Relaxed structures from a DFT study of CH3C(O)NCH adsorbed on Ir(111)

They can include metastable forms and reference structures, such as a clean host or a free molecule. Learned potentials proposed many of the starting structures, and made any amorphous part.

A slab (C3H4Ir96NO), relaxed in rev-vdW-DF2 with the first 64 atoms held:
105
Lattice="10.9144 0 0 -5.4572 9.4522 0 0 0 30" pbc="T T F"
Ir 1.364 0.788 6
Ir 4.093 0.788 6
Ir 6.822 0.788 6
Ir 9.55 0.788 6
Ir 0 3.151 6
Ir 2.729 3.151 6
Ir 5.457 3.151 6
Ir 8.186 3.151 6
Ir -1.364 5.514 6
Ir 1.364 5.514 6
Ir 4.093 5.514 6
Ir 6.822 5.514 6
Ir -2.729 7.877 6
Ir 0 7.877 6
Ir 2.729 7.877 6
Ir 5.457 7.877 6
Ir 0 0 8.228
Ir 2.729 0 8.228
Ir 5.457 0 8.228
Ir 8.186 0 8.228
Ir -1.364 2.363 8.228
Ir 1.364 2.363 8.228
Ir 4.093 2.363 8.228
Ir 6.822 2.363 8.228
Ir -2.729 4.726 8.228
Ir 0 4.726 8.228
Ir 2.729 4.726 8.228
Ir 5.457 4.726 8.228
Ir -4.093 7.089 8.228
Ir -1.364 7.089 8.228
Ir 1.364 7.089 8.228
Ir 4.093 7.089 8.228
Ir 0 1.575 10.456
Ir 2.729 1.575 10.456
Ir 5.457 1.575 10.456
Ir 8.186 1.575 10.456
Ir -1.364 3.938 10.456
Ir 1.364 3.938 10.456
Ir 4.093 3.938 10.456
Ir 6.822 3.938 10.456
Ir -2.729 6.301 10.456
Ir 0 6.301 10.456
Ir 2.729 6.301 10.456
Ir 5.457 6.301 10.456
Ir -4.093 8.665 10.456
Ir -1.364 8.665 10.456
Ir 1.364 8.665 10.456
Ir 4.093 8.665 10.456
Ir 1.364 0.788 12.684
Ir 4.093 0.788 12.684
Ir 6.822 0.788 12.684
Ir 9.55 0.788 12.684
Ir 0 3.151 12.684
Ir 2.729 3.151 12.684
Ir 5.457 3.151 12.684
Ir 8.186 3.151 12.684
Ir -1.364 5.514 12.684
Ir 1.364 5.514 12.684
Ir 4.093 5.514 12.684
Ir 6.822 5.514 12.684
Ir -2.729 7.877 12.684
Ir 0 7.877 12.684
Ir 2.729 7.877 12.684
Ir 5.457 7.877 12.684
Ir 0.002 0.003 14.908
Ir 1.357 2.343 14.924
Ir 6.849 2.344 14.927
Ir -1.352 2.35 14.916
Ir 4.106 2.35 14.892
Ir -2.721 4.722 14.89
Ir 0.006 4.725 14.896
Ir 2.736 4.723 14.884
Ir 5.466 4.721 14.899
Ir -4.09 7.088 14.894
Ir -1.353 7.086 14.895
Ir 1.374 7.096 14.91
Ir 4.103 7.118 14.931
Ir -2.726 9.443 14.907
Ir 0.009 9.445 14.9
Ir 2.728 9.447 14.891
Ir 0.061 1.613 17.137
Ir 2.765 1.563 17.079
Ir 5.454 1.571 17.078
Ir 8.183 1.604 17.125
Ir 1.387 3.935 17.073
Ir 4.108 3.915 17.075
Ir 6.838 3.937 17.078
Ir -1.351 3.968 17.076
Ir 2.746 6.22 17.066
Ir -2.716 6.294 17.082
Ir 0.001 6.281 17.083
Ir 5.491 6.266 17.087
Ir -4.072 8.634 17.076
Ir -1.351 8.646 17.084
Ir 1.333 8.64 17.191
Ir 4.099 8.569 17.192
C 2.596 8.729 18.746
N 8.762 0.485 18.792
O -0.177 1.499 19.271
H 2.635 8.078 19.628
C 9.75 0.842 19.688
C 9.637 0.442 21.119
H 4.383 8.814 21.212
H 8.625 0.629 21.506
H -0.533 0.988 21.708

A slab (C3H4Ir96NO), relaxed in rev-vdW-DF2 with the first 64 atoms held:
105
Lattice="10.9144 0 0 -5.4572 9.4522 0 0 0 30" pbc="T T F"
Ir 1.364 0.788 6
Ir 4.093 0.788 6
Ir 6.822 0.788 6
Ir 9.55 0.788 6
Ir 0 3.151 6
Ir 2.729 3.151 6
Ir 5.457 3.151 6
Ir 8.186 3.151 6
Ir -1.364 5.514 6
Ir 1.364 5.514 6
Ir 4.093 5.514 6
Ir 6.822 5.514 6
Ir -2.729 7.877 6
Ir 0 7.877 6
Ir 2.729 7.877 6
Ir 5.457 7.877 6
Ir 0 0 8.228
Ir 2.729 0 8.228
Ir 5.457 0 8.228
Ir 8.186 0 8.228
Ir -1.364 2.363 8.228
Ir 1.364 2.363 8.228
Ir 4.093 2.363 8.228
Ir 6.822 2.363 8.228
Ir -2.729 4.726 8.228
Ir 0 4.726 8.228
Ir 2.729 4.726 8.228
Ir 5.457 4.726 8.228
Ir -4.093 7.089 8.228
Ir -1.364 7.089 8.228
Ir 1.364 7.089 8.228
Ir 4.093 7.089 8.228
Ir 0 1.575 10.456
Ir 2.729 1.575 10.456
Ir 5.457 1.575 10.456
Ir 8.186 1.575 10.456
Ir -1.364 3.938 10.456
Ir 1.364 3.938 10.456
Ir 4.093 3.938 10.456
Ir 6.822 3.938 10.456
Ir -2.729 6.301 10.456
Ir 0 6.301 10.456
Ir 2.729 6.301 10.456
Ir 5.457 6.301 10.456
Ir -4.093 8.665 10.456
Ir -1.364 8.665 10.456
Ir 1.364 8.665 10.456
Ir 4.093 8.665 10.456
Ir 1.364 0.788 12.684
Ir 4.093 0.788 12.684
Ir 6.822 0.788 12.684
Ir 9.55 0.788 12.684
Ir 0 3.151 12.684
Ir 2.729 3.151 12.684
Ir 5.457 3.151 12.684
Ir 8.186 3.151 12.684
Ir -1.364 5.514 12.684
Ir 1.364 5.514 12.684
Ir 4.093 5.514 12.684
Ir 6.822 5.514 12.684
Ir -2.729 7.877 12.684
Ir 0 7.877 12.684
Ir 2.729 7.877 12.684
Ir 5.457 7.877 12.684
Ir 1.362 2.378 14.922
Ir 4.094 2.359 14.901
Ir 6.823 2.354 14.896
Ir 9.547 2.364 14.903
Ir -2.721 4.726 14.895
Ir 0.016 4.723 14.917
Ir 2.724 4.722 14.91
Ir 5.459 4.721 14.89
Ir -1.333 7.069 14.932
Ir 1.367 7.09 14.891
Ir 4.073 7.072 14.924
Ir 6.819 7.085 14.897
Ir -2.728 9.445 14.889
Ir 0.009 9.444 14.902
Ir 2.723 9.442 14.907
Ir 5.446 9.447 14.887
Ir -0.011 1.557 17.074
Ir 2.734 1.553 17.075
Ir 5.464 1.584 17.086
Ir 8.19 1.569 17.082
Ir -1.375 3.935 17.078
Ir 1.399 3.863 17.137
Ir 4.139 3.911 17.075
Ir 6.838 3.93 17.08
Ir -2.752 6.291 17.084
Ir 2.78 6.283 17.124
Ir 5.472 6.291 17.08
Ir -4.104 8.663 17.075
Ir -1.421 8.698 17.065
Ir 4.113 8.665 17.077
Ir -0.063 6.353 17.191
Ir 1.376 8.702 17.187
N 1.514 6.342 18.787
C 0.831 7.565 18.75
O 1.414 4.126 19.27
H 0.258 7.862 19.637
C 1.34 5.31 19.687
C 1.06 5.608 21.12
H 0.017 5.955 21.22
H 1.718 6.403 21.496
H 1.181 4.696 21.713

A slab (C3H4Ir96NO), relaxed in rev-vdW-DF2 with the first 64 atoms held:
105
Lattice="10.9144 0 0 -5.4572 9.4522 0 0 0 30" pbc="T T F"
Ir 1.364 0.788 6
Ir 4.093 0.788 6
Ir 6.822 0.788 6
Ir 9.55 0.788 6
Ir 0 3.151 6
Ir 2.729 3.151 6
Ir 5.457 3.151 6
Ir 8.186 3.151 6
Ir -1.364 5.514 6
Ir 1.364 5.514 6
Ir 4.093 5.514 6
Ir 6.822 5.514 6
Ir -2.729 7.877 6
Ir 0 7.877 6
Ir 2.729 7.877 6
Ir 5.457 7.877 6
Ir 0 0 8.228
Ir 2.729 0 8.228
Ir 5.457 0 8.228
Ir 8.186 0 8.228
Ir -1.364 2.363 8.228
Ir 1.364 2.363 8.228
Ir 4.093 2.363 8.228
Ir 6.822 2.363 8.228
Ir -2.729 4.726 8.228
Ir 0 4.726 8.228
Ir 2.729 4.726 8.228
Ir 5.457 4.726 8.228
Ir -4.093 7.089 8.228
Ir -1.364 7.089 8.228
Ir 1.364 7.089 8.228
Ir 4.093 7.089 8.228
Ir 0 1.575 10.456
Ir 2.729 1.575 10.456
Ir 5.457 1.575 10.456
Ir 8.186 1.575 10.456
Ir -1.364 3.938 10.456
Ir 1.364 3.938 10.456
Ir 4.093 3.938 10.456
Ir 6.822 3.938 10.456
Ir -2.729 6.301 10.456
Ir 0 6.301 10.456
Ir 2.729 6.301 10.456
Ir 5.457 6.301 10.456
Ir -4.093 8.665 10.456
Ir -1.364 8.665 10.456
Ir 1.364 8.665 10.456
Ir 4.093 8.665 10.456
Ir 1.364 0.788 12.684
Ir 4.093 0.788 12.684
Ir 6.822 0.788 12.684
Ir 9.55 0.788 12.684
Ir 0 3.151 12.684
Ir 2.729 3.151 12.684
Ir 5.457 3.151 12.684
Ir 8.186 3.151 12.684
Ir -1.364 5.514 12.684
Ir 1.364 5.514 12.684
Ir 4.093 5.514 12.684
Ir 6.822 5.514 12.684
Ir -2.729 7.877 12.684
Ir 0 7.877 12.684
Ir 2.729 7.877 12.684
Ir 5.457 7.877 12.684
Ir -1.361 2.358 14.903
Ir 1.369 2.358 14.893
Ir 4.095 2.357 14.898
Ir 6.824 2.362 14.892
Ir -2.727 4.73 14.899
Ir 0.002 4.724 14.896
Ir 2.737 4.724 14.897
Ir 5.469 4.729 14.904
Ir -1.372 7.082 14.896
Ir 1.366 7.082 14.908
Ir 4.105 7.088 14.896
Ir 6.824 7.078 14.901
Ir -5.438 9.434 14.924
Ir -2.741 9.431 14.926
Ir -0.006 9.443 14.895
Ir 2.738 9.444 14.896
Ir -0.002 1.597 17.076
Ir 2.753 1.591 17.077
Ir 5.469 1.559 17.079
Ir 8.19 1.559 17.078
Ir -1.348 3.927 17.087
Ir 1.378 3.936 17.078
Ir 4.098 3.928 17.084
Ir 6.836 3.884 17.068
Ir 0.001 6.29 17.081
Ir 2.752 6.287 17.08
Ir -1.326 8.659 17.075
Ir 1.375 8.652 17.081
Ir 4.077 8.661 17.077
Ir -2.707 6.263 17.179
Ir 5.463 6.264 17.178
Ir -4.088 8.729 17.172
C 6.843 6.586 18.752
N -4.088 7.932 19.026
H 6.841 5.907 19.615
H 0.449 0.898 19.972
H 2.216 0.924 19.996
C -4.102 8.439 20.352
C 1.332 0.48 20.483
O -4.093 7.66 21.291
H 1.315 0.748 21.544

A slab (C3H4Ir96NO), relaxed in rev-vdW-DF2 with the first 64 atoms held:
105
Lattice="10.9144 0 0 -5.4572 9.4522 0 0 0 30" pbc="T T F"
Ir 1.364 0.788 6
Ir 4.093 0.788 6
Ir 6.822 0.788 6
Ir 9.55 0.788 6
Ir 0 3.151 6
Ir 2.729 3.151 6
Ir 5.457 3.151 6
Ir 8.186 3.151 6
Ir -1.364 5.514 6
Ir 1.364 5.514 6
Ir 4.093 5.514 6
Ir 6.822 5.514 6
Ir -2.729 7.877 6
Ir 0 7.877 6
Ir 2.729 7.877 6
Ir 5.457 7.877 6
Ir 0 0 8.228
Ir 2.729 0 8.228
Ir 5.457 0 8.228
Ir 8.186 0 8.228
Ir -1.364 2.363 8.228
Ir 1.364 2.363 8.228
Ir 4.093 2.363 8.228
Ir 6.822 2.363 8.228
Ir -2.729 4.726 8.228
Ir 0 4.726 8.228
Ir 2.729 4.726 8.228
Ir 5.457 4.726 8.228
Ir -4.093 7.089 8.228
Ir -1.364 7.089 8.228
Ir 1.364 7.089 8.228
Ir 4.093 7.089 8.228
Ir 0 1.575 10.456
Ir 2.729 1.575 10.456
Ir 5.457 1.575 10.456
Ir 8.186 1.575 10.456
Ir -1.364 3.938 10.456
Ir 1.364 3.938 10.456
Ir 4.093 3.938 10.456
Ir 6.822 3.938 10.456
Ir -2.729 6.301 10.456
Ir 0 6.301 10.456
Ir 2.729 6.301 10.456
Ir 5.457 6.301 10.456
Ir -4.093 8.665 10.456
Ir -1.364 8.665 10.456
Ir 1.364 8.665 10.456
Ir 4.093 8.665 10.456
Ir 1.364 0.788 12.684
Ir 4.093 0.788 12.684
Ir 6.822 0.788 12.684
Ir 9.55 0.788 12.684
Ir 0 3.151 12.684
Ir 2.729 3.151 12.684
Ir 5.457 3.151 12.684
Ir 8.186 3.151 12.684
Ir -1.364 5.514 12.684
Ir 1.364 5.514 12.684
Ir 4.093 5.514 12.684
Ir 6.822 5.514 12.684
Ir -2.729 7.877 12.684
Ir 0 7.877 12.684
Ir 2.729 7.877 12.684
Ir 5.457 7.877 12.684
Ir -1.361 2.362 14.896
Ir 1.371 2.363 14.897
Ir 4.098 2.371 14.895
Ir 6.823 2.366 14.903
Ir 0.008 4.725 14.897
Ir 2.74 4.746 14.925
Ir 5.459 4.744 14.907
Ir 8.184 4.726 14.899
Ir -1.362 7.084 14.908
Ir 1.386 7.08 14.933
Ir 4.101 7.083 14.91
Ir 6.815 7.077 14.909
Ir -5.451 9.442 14.895
Ir -2.729 9.442 14.896
Ir 0.003 9.443 14.896
Ir 2.733 9.443 14.896
Ir 0.015 1.573 17.082
Ir 2.741 1.562 17.08
Ir 5.469 1.56 17.08
Ir 8.196 1.573 17.079
Ir -1.355 3.929 17.082
Ir 1.362 3.914 17.079
Ir 4.106 3.882 17.062
Ir 6.841 3.919 17.085
Ir -2.718 6.29 17.084
Ir -0.011 6.29 17.078
Ir -4.077 8.666 17.075
Ir -1.359 8.66 17.082
Ir 1.366 8.676 17.08
Ir 4.097 8.708 17.064
Ir 2.714 6.29 17.197
Ir 5.47 6.29 17.236
C 4.749 6.342 19.055
N 3.433 6.318 19.151
H 0.957 5.385 19.925
H 0.893 7.148 19.88
H 5.338 6.392 19.982
C 1.301 6.294 20.445
C 2.793 6.349 20.456
H 0.929 6.309 21.475
O 3.48 6.411 21.453

A slab (C3H4Ir96NO), relaxed in rev-vdW-DF2 with the first 64 atoms held:
105
Lattice="10.9144 0 0 -5.4572 9.4522 0 0 0 30" pbc="T T F"
Ir 1.364 0.788 6
Ir 4.093 0.788 6
Ir 6.822 0.788 6
Ir 9.55 0.788 6
Ir 0 3.151 6
Ir 2.729 3.151 6
Ir 5.457 3.151 6
Ir 8.186 3.151 6
Ir -1.364 5.514 6
Ir 1.364 5.514 6
Ir 4.093 5.514 6
Ir 6.822 5.514 6
Ir -2.729 7.877 6
Ir 0 7.877 6
Ir 2.729 7.877 6
Ir 5.457 7.877 6
Ir 0 0 8.228
Ir 2.729 0 8.228
Ir 5.457 0 8.228
Ir 8.186 0 8.228
Ir -1.364 2.363 8.228
Ir 1.364 2.363 8.228
Ir 4.093 2.363 8.228
Ir 6.822 2.363 8.228
Ir -2.729 4.726 8.228
Ir 0 4.726 8.228
Ir 2.729 4.726 8.228
Ir 5.457 4.726 8.228
Ir -4.093 7.089 8.228
Ir -1.364 7.089 8.228
Ir 1.364 7.089 8.228
Ir 4.093 7.089 8.228
Ir 0 1.575 10.456
Ir 2.729 1.575 10.456
Ir 5.457 1.575 10.456
Ir 8.186 1.575 10.456
Ir -1.364 3.938 10.456
Ir 1.364 3.938 10.456
Ir 4.093 3.938 10.456
Ir 6.822 3.938 10.456
Ir -2.729 6.301 10.456
Ir 0 6.301 10.456
Ir 2.729 6.301 10.456
Ir 5.457 6.301 10.456
Ir -4.093 8.665 10.456
Ir -1.364 8.665 10.456
Ir 1.364 8.665 10.456
Ir 4.093 8.665 10.456
Ir 1.364 0.788 12.684
Ir 4.093 0.788 12.684
Ir 6.822 0.788 12.684
Ir 9.55 0.788 12.684
Ir 0 3.151 12.684
Ir 2.729 3.151 12.684
Ir 5.457 3.151 12.684
Ir 8.186 3.151 12.684
Ir -1.364 5.514 12.684
Ir 1.364 5.514 12.684
Ir 4.093 5.514 12.684
Ir 6.822 5.514 12.684
Ir -2.729 7.877 12.684
Ir 0 7.877 12.684
Ir 2.729 7.877 12.684
Ir 5.457 7.877 12.684
Ir 2.724 0 14.896
Ir -1.357 2.374 14.917
Ir 1.368 2.381 14.914
Ir 4.092 2.364 14.902
Ir 6.827 2.365 14.892
Ir -2.701 4.717 14.941
Ir 0.009 4.737 14.92
Ir 2.725 4.729 14.907
Ir 5.458 4.726 14.9
Ir -1.363 7.094 14.885
Ir 1.374 7.078 14.901
Ir 4.089 7.08 14.894
Ir 6.823 7.079 14.905
Ir 2.734 9.446 14.898
Ir -5.455 9.45 14.892
Ir 0.002 9.45 14.896
Ir 0.016 1.521 17.068
Ir 2.737 1.559 17.078
Ir 5.466 1.577 17.078
Ir 8.189 1.559 17.074
Ir -1.382 3.903 17.148
Ir 1.368 3.876 17.14
Ir 4.124 3.919 17.087
Ir 6.813 3.934 17.082
Ir -2.703 6.312 17.077
Ir 5.452 6.295 17.079
Ir -4.088 8.648 17.081
Ir -1.365 8.676 17.076
Ir 1.372 8.715 17.072
Ir 4.102 8.65 17.076
Ir 2.739 6.292 17.204
Ir 0.001 6.388 17.158
C 1.447 6.06 18.752
N 1.021 4.732 18.969
O -1.072 3.861 19.279
H 1.399 6.75 19.607
C -0.07 4.476 19.746
C -0.126 4.986 21.15
H -0.69 5.934 21.157
H 0.874 5.157 21.566
H -0.681 4.271 21.77
